Relaxed crystal structures

SmTiGe (P4/nmm), relaxed in r2SCAN:
{"group": "P4/nmm", "origin": 2, "cell": {"a": 4.078, "c": 7.938}, "sites": [["Sm", "2c", 0.25, 0.25, 0.3498], ["Ti", "2a", 0.75, 0.25, 0], ["Ge", "2c", 0.25, 0.25, 0.7703]]}

HoTiGe (P4/nmm), relaxed in LDA:
{"group": "P4/nmm", "origin": 2, "cell": {"a": 3.945, "c": 7.471}, "sites": [["Ho", "2c", 0.25, 0.25, 0.3441], ["Ti", "2a", 0.75, 0.25, 0], ["Ge", "2c", 0.25, 0.25, 0.7535]]}

HoHfGe (P4/nmm), relaxed in r2SCAN:
{"group": "P4/nmm", "origin": 2, "cell": {"a": 4.154, "c": 7.802}, "sites": [["Ho", "2c", 0.25, 0.25, 0.3449], ["Hf", "2a", 0.75, 0.25, 0], ["Ge", "2c", 0.25, 0.25, 0.7373]]}

HoHfGe (P4/nmm), relaxed in LDA:
{"group": "P4/nmm", "origin": 2, "cell": {"a": 4.057, "c": 7.678}, "sites": [["Ho", "2c", 0.25, 0.25, 0.3472], ["Hf", "2a", 0.75, 0.25, 0], ["Ge", "2c", 0.25, 0.25, 0.7358]]}
